Relaxed structures from a DFT study of the reaction Si2H6(g) → SiH3* + SiH3* (dissociative adsorption; SiH3 goes to the Ge adatom and SiH3 to the Ge rest atom) at an adatom and the nearest rest atom (bare Ge and bare Ge) on clean Ge(111)-2×2 with adatoms

They can include metastable forms and reference structures, such as a clean host or a free molecule. Learned potentials proposed many of the starting structures, and made any amorphous part.

A slab (Ge99H18Si2), relaxed in r2SCAN+rVV10 with the first 36 atoms held:
119
Lattice="13.8573 0 0 6.9286 12.0007 0 0 0 30" pbc="T T F"
H 0 0 6
H 6.929 0 6
H 3.464 2 6
H 10.393 2 6
H 6.929 4 6
H 13.857 4 6
H 3.464 6 6
H 10.393 6 6
H 6.929 8.001 6
H 13.857 8.001 6
H 10.393 10.001 6
H 17.322 10.001 6
Ge 0 0 7.54
Ge 6.929 0 7.54
Ge 3.464 2 7.54
Ge 10.393 2 7.54
Ge 6.929 4 7.54
Ge 13.857 4 7.54
Ge 3.464 6 7.54
Ge 10.393 6 7.54
Ge 6.929 8.001 7.54
Ge 13.857 8.001 7.54
Ge 10.393 10.001 7.54
Ge 17.322 10.001 7.54
Ge 2.309 0 8.357
Ge 9.238 0 8.357
Ge 5.774 2 8.357
Ge 12.703 2 8.357
Ge 2.309 4 8.357
Ge 9.238 4 8.357
Ge 5.774 6 8.357
Ge 12.703 6 8.357
Ge 9.238 8.001 8.357
Ge 16.167 8.001 8.357
Ge 5.774 10.001 8.357
Ge 12.703 10.001 8.357
Ge 2.305 0.009 10.807
Ge 5.774 2.001 10.76
Ge 12.71 2.001 10.807
Ge 2.305 3.993 10.807
Ge 9.234 4.009 10.807
Ge 5.782 6.002 10.808
Ge 12.703 6.001 10.76
Ge 9.235 7.995 10.807
Ge 16.163 8.008 10.807
Ge 5.774 10.001 10.76
Ge 12.712 10.001 10.807
Ge 16.163 11.994 10.808
Ge 4.631 0.02 11.595
Ge 8.062 2 11.596
Ge 4.631 3.981 11.595
Ge 11.56 4.02 11.596
Ge 14.99 6 11.596
Ge 4.631 8.02 11.598
Ge 11.56 7.98 11.595
Ge 8.061 10.001 11.597
Ge 18.488 11.981 11.597
Ge 1.154 2 11.667
Ge 8.085 6.002 11.666
Ge 15.013 10 11.667
Ge 4.661 0.075 14.046
Ge 8.001 2.002 14.046
Ge 4.661 3.928 14.045
Ge 11.59 4.076 14.047
Ge 14.927 6.002 14.047
Ge 11.592 7.926 14.046
Ge 18.518 8.076 14.049
Ge 8 10.003 14.048
Ge 18.52 11.927 14.048
Ge 15.008 2.002 14.141
Ge 8.085 6.007 14.139
Ge 15.012 10.001 14.141
Ge 10.397 1.999 14.479
Ge 3.466 6 14.478
Ge 10.396 9.999 14.475
Ge 0.005 0.008 15.004
Ge 3.453 2.001 14.994
Ge 6.936 4.012 14.99
Ge 13.861 3.995 15.002
Ge 10.385 6.001 15.002
Ge 6.933 7.996 15.003
Ge 13.862 8.008 15.002
Ge 17.313 10.002 15.004
Ge 13.863 11.994 14.995
Ge 10.377 2.013 16.871
Ge 17.306 6.016 16.869
Ge 10.374 10.012 16.865
Ge 6.844 0.14 17.494
Ge 3.616 2.009 17.491
Ge 6.844 3.88 17.486
Ge 13.769 4.151 17.506
Ge 10.558 6.011 17.504
Ge 13.765 7.861 17.504
Ge 6.84 8.153 17.505
Ge 17.485 10.009 17.506
Ge 20.693 11.864 17.507
Ge 9.286 0.096 18.035
Ge 12.588 2.006 18.027
Ge 9.284 3.92 18.034
Ge 16.215 4.096 18.034
Ge 5.66 6.01 18.025
Ge 16.211 7.92 18.035
Ge 9.286 8.097 18.031
Ge 12.587 10.003 18.023
Ge 9.283 11.918 18.031
Ge 5.772 2.014 18.699
Ge 12.698 6.005 18.761
Ge 19.627 10.006 18.762
Ge 10.385 2.004 19.468
Ge 17.32 6.001 19.463
Ge 10.392 10.008 19.461
H 13.359 11.678 20.876
H 3.434 1.406 20.984
H 7.581 1.692 21.557
H 4.628 3.388 21.682
Si 6.457 0.776 21.88
Si 4.422 1.942 21.959
H 6.74 0.158 23.206
H 3.824 1.82 23.318

A slab (Ge99H18Si2), relaxed in r2SCAN+rVV10 with the first 36 atoms held:
119
Lattice="13.8573 0 0 6.9286 12.0007 0 0 0 30" pbc="T T F"
H 0 0 6
H 6.929 0 6
H 3.464 2 6
H 10.393 2 6
H 6.929 4 6
H 13.857 4 6
H 3.464 6 6
H 10.393 6 6
H 6.929 8.001 6
H 13.857 8.001 6
H 10.393 10.001 6
H 17.322 10.001 6
Ge 0 0 7.54
Ge 6.929 0 7.54
Ge 3.464 2 7.54
Ge 10.393 2 7.54
Ge 6.929 4 7.54
Ge 13.857 4 7.54
Ge 3.464 6 7.54
Ge 10.393 6 7.54
Ge 6.929 8.001 7.54
Ge 13.857 8.001 7.54
Ge 10.393 10.001 7.54
Ge 17.322 10.001 7.54
Ge 2.309 0 8.357
Ge 9.238 0 8.357
Ge 5.774 2 8.357
Ge 12.703 2 8.357
Ge 2.309 4 8.357
Ge 9.238 4 8.357
Ge 5.774 6 8.357
Ge 12.703 6 8.357
Ge 9.238 8.001 8.357
Ge 16.167 8.001 8.357
Ge 5.774 10.001 8.357
Ge 12.703 10.001 8.357
Ge 2.304 0.009 10.807
Ge 5.774 2.001 10.76
Ge 12.711 2 10.808
Ge 2.305 3.993 10.807
Ge 9.234 4.008 10.806
Ge 5.783 6.001 10.808
Ge 12.703 6 10.76
Ge 9.234 7.993 10.807
Ge 16.162 8.008 10.807
Ge 5.773 10 10.76
Ge 12.712 10.001 10.808
Ge 16.162 11.993 10.807
Ge 4.63 0.02 11.594
Ge 8.061 2 11.595
Ge 4.631 3.98 11.596
Ge 11.56 4.019 11.597
Ge 14.99 5.999 11.596
Ge 4.63 8.019 11.596
Ge 11.56 7.979 11.595
Ge 8.06 10 11.593
Ge 18.488 11.98 11.596
Ge 1.155 2 11.669
Ge 8.085 5.999 11.668
Ge 15.013 10 11.67
Ge 4.659 0.075 14.044
Ge 7.998 2.002 14.045
Ge 4.662 3.926 14.048
Ge 11.59 4.074 14.048
Ge 14.927 6.001 14.047
Ge 11.591 7.926 14.045
Ge 18.518 8.075 14.048
Ge 7.997 10.002 14.043
Ge 18.519 11.927 14.047
Ge 15.012 2.003 14.144
Ge 8.085 6 14.142
Ge 15.012 10.002 14.146
Ge 10.393 1.998 14.477
Ge 3.465 5.998 14.477
Ge 10.393 9.998 14.467
Ge 0.005 0.008 14.999
Ge 3.457 2 15.003
Ge 6.933 4.007 15.002
Ge 13.861 3.994 15.005
Ge 10.386 6 15.003
Ge 6.933 7.992 14.995
Ge 13.862 8.006 15
Ge 17.315 10 15.006
Ge 13.86 11.996 14.997
Ge 10.385 2.017 16.869
Ge 17.311 6.025 16.87
Ge 10.374 10.02 16.857
Ge 6.841 0.15 17.496
Ge 3.632 2.011 17.505
Ge 6.837 3.862 17.504
Ge 13.771 4.153 17.509
Ge 10.562 6.013 17.505
Ge 13.768 7.864 17.5
Ge 6.847 8.149 17.495
Ge 17.493 10.012 17.509
Ge 20.698 11.863 17.499
Ge 9.288 0.097 18.027
Ge 12.593 2.004 18.028
Ge 9.285 3.922 18.032
Ge 16.219 4.102 18.027
Ge 5.664 6.008 18.024
Ge 16.213 7.927 18.039
Ge 9.29 8.101 18.025
Ge 12.587 10.006 18
Ge 9.286 11.921 18.031
Ge 5.775 2.002 18.761
Ge 12.703 6.01 18.764
Ge 5.787 10.001 18.754
Ge 10.386 2.005 19.462
Ge 17.321 6.009 19.462
Ge 10.398 10.006 19.452
H 14.395 9.158 20.553
H 13.944 11.535 20.602
H 17.59 10.589 20.916
Si 14.457 10.385 21.394
Si 16.663 10.774 22.064
H 9.884 0.162 22.575
H 13.564 10.193 22.566
H 17.053 9.829 23.141

A slab (Ge99H18Si2), relaxed in r2SCAN+rVV10 with the first 36 atoms held:
119
Lattice="13.8573 0 0 6.9286 12.0007 0 0 0 30" pbc="T T F"
H 0 0 6
H 6.929 0 6
H 3.464 2 6
H 10.393 2 6
H 6.929 4 6
H 13.857 4 6
H 3.464 6 6
H 10.393 6 6
H 6.929 8.001 6
H 13.857 8.001 6
H 10.393 10.001 6
H 17.322 10.001 6
Ge 0 0 7.54
Ge 6.929 0 7.54
Ge 3.464 2 7.54
Ge 10.393 2 7.54
Ge 6.929 4 7.54
Ge 13.857 4 7.54
Ge 3.464 6 7.54
Ge 10.393 6 7.54
Ge 6.929 8.001 7.54
Ge 13.857 8.001 7.54
Ge 10.393 10.001 7.54
Ge 17.322 10.001 7.54
Ge 2.309 0 8.357
Ge 9.238 0 8.357
Ge 5.774 2 8.357
Ge 12.703 2 8.357
Ge 2.309 4 8.357
Ge 9.238 4 8.357
Ge 5.774 6 8.357
Ge 12.703 6 8.357
Ge 9.238 8.001 8.357
Ge 16.167 8.001 8.357
Ge 5.774 10.001 8.357
Ge 12.703 10.001 8.357
Ge 2.305 0.008 10.807
Ge 5.773 1.999 10.76
Ge 12.711 2 10.808
Ge 2.304 3.993 10.807
Ge 9.233 4.009 10.807
Ge 5.782 6.001 10.808
Ge 12.701 6 10.76
Ge 9.233 7.994 10.808
Ge 16.162 8.009 10.807
Ge 5.774 10.001 10.76
Ge 12.711 10.001 10.808
Ge 16.163 11.994 10.807
Ge 4.63 0.018 11.598
Ge 8.061 1.999 11.595
Ge 4.631 3.979 11.594
Ge 11.558 4.019 11.596
Ge 14.988 6 11.593
Ge 4.63 8.02 11.595
Ge 11.558 7.98 11.596
Ge 8.061 10.001 11.597
Ge 18.488 11.981 11.597
Ge 1.155 1.999 11.668
Ge 8.084 6 11.67
Ge 15.013 10.001 11.668
Ge 4.66 0.074 14.049
Ge 7.998 2.001 14.046
Ge 4.661 3.926 14.044
Ge 11.588 4.074 14.047
Ge 14.924 6.002 14.042
Ge 11.59 7.927 14.047
Ge 18.517 8.076 14.046
Ge 7.998 10.003 14.048
Ge 18.519 11.927 14.049
Ge 1.154 2 14.143
Ge 8.083 6.002 14.146
Ge 15.013 10.004 14.143
Ge 10.393 1.998 14.48
Ge 3.464 5.998 14.467
Ge 10.393 9.998 14.48
Ge 0.004 0.007 15.006
Ge 3.456 2 15.002
Ge 6.932 4.006 14.999
Ge 13.861 3.992 14.996
Ge 10.386 6 15.005
Ge 6.931 7.996 14.999
Ge 13.862 8.01 14.996
Ge 17.314 10.001 15.003
Ge 13.861 11.995 15.003
Ge 10.378 2.024 16.872
Ge 17.294 6.019 16.856
Ge 10.379 10.014 16.872
Ge 6.84 0.153 17.506
Ge 3.63 2.011 17.504
Ge 6.835 3.865 17.498
Ge 13.772 4.15 17.496
Ge 10.563 6.011 17.507
Ge 13.768 7.866 17.495
Ge 6.841 8.15 17.499
Ge 17.488 10.011 17.506
Ge 20.693 11.862 17.509
Ge 9.288 0.1 18.028
Ge 12.589 2.009 18.026
Ge 9.281 3.927 18.04
Ge 16.215 4.099 18.026
Ge 5.652 6.007 17.992
Ge 16.211 7.921 18.032
Ge 9.287 8.094 18.033
Ge 12.591 10.007 18.025
Ge 9.284 11.921 18.034
Ge 5.772 2.009 18.762
Ge 12.715 6.006 18.752
Ge 5.772 9.999 18.764
Ge 10.388 2.01 19.465
Ge 3.468 6.005 19.452
Ge 10.391 10.004 19.464
H 6.983 4.69 20.63
H 10.464 5.91 20.725
H 7.108 7.105 20.737
Si 7.39 5.844 21.476
Si 9.67 5.714 21.966
H 10.011 4.386 22.539
H 6.563 5.831 22.71
H 10.051 6.768 22.941
